Relaxed structures from a DFT study of SiF2 adsorbed on α-cristobalite SiO2(101) with 4.9 single silanols per nm²

They can include metastable forms and reference structures, such as a clean host or a free molecule. Learned potentials proposed many of the starting structures, and made any amorphous part.

A slab (F2H16O64Si33), relaxed in r2SCAN+rVV10 with the first 40 atoms held:
115
Lattice="12.8567 0 0 -2.0524 12.6918 0 0 0 25" pbc="T T F"
H 7.08 2.814 5
H 3.353 5.987 5
H -0.375 9.16 5
H 8.755 12.333 5
H 1.73 0.184 5.474
H 10.859 3.357 5.474
H 7.132 6.53 5.474
H 3.405 9.703 5.474
O 5.86 1.102 6.332
O 2.133 4.275 6.332
O 11.262 7.448 6.332
O 7.535 10.621 6.332
Si 6.589 2.542 6.355
Si 2.862 5.715 6.355
Si -0.866 8.888 6.355
Si 8.264 12.061 6.355
Si 2.254 0.294 6.843
O 9.267 0.518 6.773
Si 11.383 3.467 6.843
O 5.539 3.691 6.773
Si 7.656 6.64 6.843
O 1.812 6.864 6.773
Si 3.929 9.813 6.843
O 10.941 10.037 6.773
O 0 2.816 6.898
O 9.129 5.989 6.898
O 5.402 9.162 6.898
O 1.675 12.335 6.898
Si 5.232 0.017 7.345
O 2.383 1.84 7.29
Si 1.505 3.19 7.345
O 11.512 5.013 7.29
Si 10.634 6.363 7.345
O 7.785 8.186 7.29
Si 6.907 9.536 7.345
O 4.058 11.358 7.29
O 7.806 2.577 7.414
O 4.078 5.75 7.414
O 0.351 8.923 7.414
O 9.48 12.096 7.414
Si 1.645 8.063 7.849
Si 9.107 1.721 7.855
O 10.409 2.675 7.863
Si 5.377 4.893 7.855
O 6.681 5.847 7.863
O 2.953 9.013 7.866
Si 10.782 11.238 7.852
O -0.774 12.194 7.864
O 5.262 0.641 8.832
O 1.535 3.833 8.822
O 10.675 7.015 8.818
O 6.913 10.149 8.84
O 1.384 7.477 9.329
O 8.928 1.175 9.366
O 5.188 4.333 9.36
O 10.601 10.665 9.355
O 0.116 2.131 10.223
O 9.233 5.306 10.188
Si 4.611 0.376 10.282
Si 0.879 3.559 10.263
Si 10.017 6.721 10.25
O 5.46 8.498 10.287
Si 6.256 9.904 10.294
O 1.791 11.641 10.253
O 3.582 1.575 10.621
O -0.162 4.742 10.613
O 8.976 7.907 10.608
O 5.283 11.135 10.656
Si 1.921 7.639 10.846
Si 9.411 1.372 10.902
Si 5.664 4.525 10.898
Si -1.754 10.863 10.884
O 3.387 6.985 10.954
O 10.886 0.763 11.13
O 7.148 3.93 11.114
O -0.288 10.247 11.122
O 2.072 9.196 11.248
O 9.522 2.934 11.316
O 5.769 6.08 11.323
O -1.66 12.419 11.289
O 5.766 0.402 11.413
Si 12.436 1.119 11.378
O 2.043 3.584 11.385
Si 8.689 4.313 11.357
O 11.164 6.745 11.384
Si 4.88 7.434 11.376
O 7.453 9.897 11.393
Si 1.269 10.589 11.38
Si 8.789 9.071 11.703
O 8.369 0.583 11.845
Si 3.356 2.714 11.753
O 4.635 3.7 11.836
Si -0.379 5.872 11.756
O 0.897 6.858 11.83
O 10.049 10.058 11.826
Si 5.052 12.267 11.799
O -0.192 1.823 12.829
O 8.896 5.1 12.781
O 4.893 8.129 12.826
O 1.492 11.246 12.851
H 8.641 7.301 13.111
H 0.708 1.768 13.181
O 2.986 2.017 13.177
H 9.775 5.008 13.178
O -0.747 5.165 13.174
O 8.585 8.274 13.164
H 2.377 11.152 13.228
O 4.736 11.607 13.241
H -0.385 4.288 13.343
H 3.427 1.193 13.405
H 5.467 7.831 13.545
H 5.396 11.018 13.633
F 7.013 10.066 14.278
F 6.71 7.678 14.833
Si 7.848 8.858 15.013

A slab (F2H16O64Si33), relaxed in r2SCAN+rVV10 with the first 40 atoms held:
115
Lattice="12.8567 0 0 -2.0524 12.6918 0 0 0 25" pbc="T T F"
H 7.08 2.814 5
H 3.353 5.987 5
H -0.375 9.16 5
H 8.755 12.333 5
H 1.73 0.184 5.474
H 10.859 3.357 5.474
H 7.132 6.53 5.474
H 3.405 9.703 5.474
O 5.86 1.102 6.332
O 2.133 4.275 6.332
O 11.262 7.448 6.332
O 7.535 10.621 6.332
Si 6.589 2.542 6.355
Si 2.862 5.715 6.355
Si -0.866 8.888 6.355
Si 8.264 12.061 6.355
Si 2.254 0.294 6.843
O 9.267 0.518 6.773
Si 11.383 3.467 6.843
O 5.539 3.691 6.773
Si 7.656 6.64 6.843
O 1.812 6.864 6.773
Si 3.929 9.813 6.843
O 10.941 10.037 6.773
O 0 2.816 6.898
O 9.129 5.989 6.898
O 5.402 9.162 6.898
O 1.675 12.335 6.898
Si 5.232 0.017 7.345
O 2.383 1.84 7.29
Si 1.505 3.19 7.345
O 11.512 5.013 7.29
Si 10.634 6.363 7.345
O 7.785 8.186 7.29
Si 6.907 9.536 7.345
O 4.058 11.358 7.29
O 7.806 2.577 7.414
O 4.078 5.75 7.414
O 0.351 8.923 7.414
O 9.48 12.096 7.414
Si 1.654 8.067 7.849
Si 10.78 11.237 7.849
Si 9.106 1.718 7.852
O 10.409 2.674 7.865
Si 5.374 4.89 7.854
O 6.68 5.842 7.865
O 2.952 9.025 7.861
O -0.778 12.198 7.864
O 5.263 0.675 8.815
O 1.489 3.84 8.822
O 10.655 6.975 8.838
O 6.926 10.18 8.824
O 8.929 1.131 9.348
O 5.146 4.314 9.347
O 1.49 7.492 9.345
O 10.598 10.651 9.344
Si 4.576 0.435 10.248
O 1.715 11.726 10.205
O 0.064 2.237 10.33
Si 0.851 3.662 10.287
O 9.167 5.377 10.309
Si 9.999 6.767 10.296
O 5.52 8.494 10.254
Si 6.269 9.929 10.272
O 3.564 1.649 10.574
O -0.151 4.867 10.646
O 9.003 8.005 10.599
O 5.234 11.123 10.61
Si 9.38 1.346 10.889
Si 5.657 4.497 10.874
Si 1.977 7.746 10.87
Si 11.086 10.865 10.873
O 7.125 3.857 11.041
O 10.864 0.745 11.142
O 3.435 7.113 11.136
O -0.299 10.266 11.128
O 2.116 9.322 11.199
O -1.65 12.448 11.207
Si 12.405 1.104 11.349
O 9.505 2.911 11.254
O 5.793 6.058 11.261
Si 1.247 10.669 11.348
O 5.729 0.43 11.38
O 2.048 3.672 11.368
Si 8.648 4.275 11.377
O 11.148 6.788 11.431
Si 4.989 7.453 11.388
O 7.437 9.976 11.393
Si 3.328 2.761 11.728
Si 4.997 12.259 11.743
O 8.324 0.559 11.82
Si -0.34 5.999 11.81
O 0.898 7.034 11.825
Si 8.76 9.117 11.751
O 10.031 10.118 11.84
O 4.629 3.71 11.853
O 1.472 11.354 12.809
O -0.157 1.692 12.902
O 8.829 4.915 12.859
O 5.225 8.116 12.854
H 0.793 1.84 13.098
O 2.868 2.011 13.107
H 6.13 8.074 13.193
O 8.407 8.403 13.169
H 2.371 11.296 13.162
O 4.625 11.568 13.168
H 3.275 1.162 13.319
O -0.395 5.37 13.286
H 8.906 7.619 13.419
H 5.1 10.773 13.429
H 9.243 4.339 13.514
H 11.817 4.688 13.512
F 10.524 0.807 14.037
F 10.85 3.235 14.032
Si 11.603 1.861 14.624

A slab (F2H16O64Si33), relaxed in r2SCAN+rVV10 with the first 40 atoms held:
115
Lattice="12.8567 0 0 -2.0524 12.6918 0 0 0 25" pbc="T T F"
H 7.08 2.814 5
H 3.353 5.987 5
H -0.375 9.16 5
H 8.755 12.333 5
H 1.73 0.184 5.474
H 10.859 3.357 5.474
H 7.132 6.53 5.474
H 3.405 9.703 5.474
O 5.86 1.102 6.332
O 2.133 4.275 6.332
O 11.262 7.448 6.332
O 7.535 10.621 6.332
Si 6.589 2.542 6.355
Si 2.862 5.715 6.355
Si -0.866 8.888 6.355
Si 8.264 12.061 6.355
Si 2.254 0.294 6.843
O 9.267 0.518 6.773
Si 11.383 3.467 6.843
O 5.539 3.691 6.773
Si 7.656 6.64 6.843
O 1.812 6.864 6.773
Si 3.929 9.813 6.843
O 10.941 10.037 6.773
O 0 2.816 6.898
O 9.129 5.989 6.898
O 5.402 9.162 6.898
O 1.675 12.335 6.898
Si 5.232 0.017 7.345
O 2.383 1.84 7.29
Si 1.505 3.19 7.345
O 11.512 5.013 7.29
Si 10.634 6.363 7.345
O 7.785 8.186 7.29
Si 6.907 9.536 7.345
O 4.058 11.358 7.29
O 7.806 2.577 7.414
O 4.078 5.75 7.414
O 0.351 8.923 7.414
O 9.48 12.096 7.414
Si 9.101 1.718 7.852
O 10.406 2.672 7.866
Si 5.373 4.891 7.85
O 6.682 5.841 7.865
Si 1.654 8.067 7.85
O 2.955 9.021 7.863
Si 10.78 11.241 7.858
O -0.772 12.192 7.862
O 5.266 0.665 8.818
O 1.539 3.822 8.825
O 6.94 10.174 8.824
O 10.659 6.953 8.852
O 8.87 1.15 9.347
O 5.135 4.318 9.338
O 1.474 7.504 9.354
O 10.594 10.703 9.373
O 0.064 2.137 10.208
O 5.542 8.454 10.227
O 1.764 11.672 10.206
Si 4.595 0.402 10.256
Si 0.875 3.538 10.261
O 9.191 5.316 10.312
Si 10.013 6.712 10.309
Si 6.284 9.893 10.266
O 3.573 1.593 10.604
O -0.14 4.759 10.592
O 5.236 11.07 10.613
O 9.032 7.945 10.651
Si 9.361 1.313 10.88
Si 5.63 4.482 10.869
Si 1.973 7.721 10.88
Si 11.072 10.903 10.912
O 10.842 0.705 11.045
O 7.096 3.819 11.025
O 3.44 7.106 11.115
O -0.309 10.294 11.134
O 9.464 2.869 11.319
O 5.796 6.038 11.278
O 2.07 9.281 11.276
O -1.688 12.46 11.341
O 5.759 0.397 11.379
Si 12.361 1.136 11.363
O 2.008 3.525 11.4
Si 8.612 4.239 11.371
O 11.173 6.678 11.445
Si 4.994 7.436 11.374
O 7.449 9.93 11.387
Si 1.241 10.663 11.366
Si -0.301 5.893 11.726
Si 5.007 12.205 11.748
O 8.341 0.497 11.834
Si 3.342 2.692 11.783
O 4.598 3.713 11.836
O 0.91 6.94 11.819
Si 8.773 9.088 11.771
O 10.036 10.091 11.853
O 12.407 1.916 12.788
O 8.767 4.962 12.826
O 5.22 8.14 12.826
O 1.463 11.38 12.814
H 3.262 0.996 13.232
O 3.09 1.944 13.194
H -0.672 4.208 13.171
O -0.352 5.127 13.196
H 6.119 8.092 13.18
O 8.411 8.395 13.199
H 2.361 11.332 13.173
O 4.643 11.495 13.167
H 0.357 1.984 13.314
H 4.996 10.613 13.328
H 8.896 7.601 13.444
H 8.529 4.454 13.604
F 2.355 5.065 13.8
F 0.767 3.484 14.842
Si 1.117 5.084 14.843

A slab (F2H16O64Si33), relaxed in r2SCAN+rVV10 with the first 40 atoms held:
115
Lattice="12.8567 0 0 -2.0524 12.6918 0 0 0 25" pbc="T T F"
H 7.08 2.814 5
H 3.353 5.987 5
H -0.375 9.16 5
H 8.755 12.333 5
H 1.73 0.184 5.474
H 10.859 3.357 5.474
H 7.132 6.53 5.474
H 3.405 9.703 5.474
O 5.86 1.102 6.332
O 2.133 4.275 6.332
O 11.262 7.448 6.332
O 7.535 10.621 6.332
Si 6.589 2.542 6.355
Si 2.862 5.715 6.355
Si -0.866 8.888 6.355
Si 8.264 12.061 6.355
Si 2.254 0.294 6.843
O 9.267 0.518 6.773
Si 11.383 3.467 6.843
O 5.539 3.691 6.773
Si 7.656 6.64 6.843
O 1.812 6.864 6.773
Si 3.929 9.813 6.843
O 10.941 10.037 6.773
O 0 2.816 6.898
O 9.129 5.989 6.898
O 5.402 9.162 6.898
O 1.675 12.335 6.898
Si 5.232 0.017 7.345
O 2.383 1.84 7.29
Si 1.505 3.19 7.345
O 11.512 5.013 7.29
Si 10.634 6.363 7.345
O 7.785 8.186 7.29
Si 6.907 9.536 7.345
O 4.058 11.358 7.29
O 7.806 2.577 7.414
O 4.078 5.75 7.414
O 0.351 8.923 7.414
O 9.48 12.096 7.414
Si 1.645 8.064 7.846
Si 10.782 11.239 7.85
Si 9.107 1.719 7.854
O 10.407 2.677 7.862
Si 5.378 4.891 7.855
O 6.678 5.851 7.863
O 2.955 9.013 7.867
O -0.774 12.194 7.864
O 5.268 0.658 8.824
O 1.542 3.843 8.818
O 10.659 7.014 8.821
O 6.897 10.143 8.842
O 1.395 7.478 9.328
O 10.6 10.664 9.349
O 8.94 1.146 9.354
O 5.202 4.317 9.356
O 0.12 2.155 10.221
O 9.206 5.358 10.232
Si 4.635 0.405 10.283
Si 0.887 3.578 10.262
Si 10.009 6.761 10.27
Si 6.3 9.964 10.327
O 1.844 11.657 10.27
O 5.508 8.554 10.437
O 3.585 1.589 10.617
O -0.145 4.769 10.611
O 9.003 7.97 10.639
O 5.305 11.181 10.677
Si 1.933 7.649 10.841
Si 9.445 1.374 10.879
Si 5.687 4.504 10.891
Si -1.716 10.873 10.863
O 3.401 6.983 10.959
O 10.914 0.75 11.114
O 7.167 3.907 11.12
O -0.246 10.25 11.055
O 9.572 2.946 11.232
O 2.114 9.204 11.236
O -1.607 12.436 11.246
O 5.79 6.07 11.293
O 5.801 0.475 11.399
Si 12.462 1.117 11.363
O 2.053 3.6 11.383
Si 8.709 4.302 11.366
O 11.176 6.767 11.389
Si 4.895 7.413 11.421
O 7.526 10.018 11.384
Si 1.298 10.594 11.37
Si 8.825 9.133 11.747
Si 3.363 2.725 11.752
O 4.646 3.705 11.836
Si -0.37 5.894 11.755
O 0.911 6.88 11.834
O 10.118 10.087 11.839
Si 5.07 12.327 11.81
O 8.401 0.626 11.855
O -0.169 1.8 12.825
O 8.924 4.983 12.831
O 1.478 11.229 12.854
H 0.732 1.745 13.173
O 2.991 2.031 13.176
H 9.82 4.923 13.189
O -0.727 5.187 13.175
O 8.492 8.476 13.21
H 2.298 11.018 13.318
O 4.737 11.683 13.252
H 3.453 1.222 13.421
H -0.333 4.328 13.361
H 8.801 7.582 13.393
Si 4.862 8.152 13.643
H 5.316 10.996 13.623
H 6.911 9.043 13.874
F 3.473 8.855 13.957
O 5.973 9.273 14.032
F 4.971 6.9 14.606
